Computed properties of Zr2IrGa3 (R-3m)

This crystal was built from Hf2IrAl3 (R-3m; itself a constructed crystal) by replacing Al by Ga, then replacing Hf by Zr.

We optimised the atoms and lattice with plane-wave r2SCAN in our DFT code, keeping the symmetry. We then ran the hybrid HSE06 (our DFT code) on the result. For comparison we relaxed it with PBEsol (our DFT code) and the machine-learned potential PET-OMat-S.

Computing times, on virtual CPUs of a shared Intel Xeon server
Method | k-points | One run
r2SCAN (our DFT code) | 10×10×10 | 2.6 min on 1 CPU
r2SCAN (GPAW) | 10×10×10 | not given
PBEsol (our DFT code) | 10×10×10 | 90 s on 2 CPUs
HSE06 (our DFT code) | 8×8×8 | 2.4 min on 12 CPUs
HSEsol (our DFT code) | 8×8×8 | 82 s on 12 CPUs
PET-OMat-S | n/a | under 1 s on 1 CPU
One run is the wall time to compute the 6-atom cell from scratch, at fixed geometry with those k-points, plus any analysis of its bands, orbitals and charges, which differs between methods.

HSE06 tends to make a metal's bands too wide and its moments too large, so a GGA is often nearer to measurement. The density of states is a broadened average over interpolated bands, and can be 20% or more from the value at the Fermi level itself.

{"space_group": "R-3m (No. 166, hexagonal axes)", "abc_angstrom": [5.235, 5.235, 12.687], "angles": [90, 90, 120], "sites": [["Ga", "9d", 0, 0.5, 0.5], ["Zr", "6c", 0, 0, 0.3711], ["Ir", "3a", 0, 0, 0]]}

Method | Formation energy (eV/atom) | Volume per atom (Å³) | Bulk modulus (GPa) | Density of states at E_F (states/eV per atom)
r2SCAN | −0.713 | 16.73 | n/a | 0.50
HSE06 | n/a | n/a | n/a | 0.38
PBEsol | −0.681 | 16.43 | n/a | 0.60
PET-OMat-S | −0.628 | 17.13 | 137 | n/a

It has no band gap in r2SCAN. It has none in HSE06 or HSEsol either.

At 0 K, PET-OMat-S finds no imaginary vibration in a supercell of 48 atoms.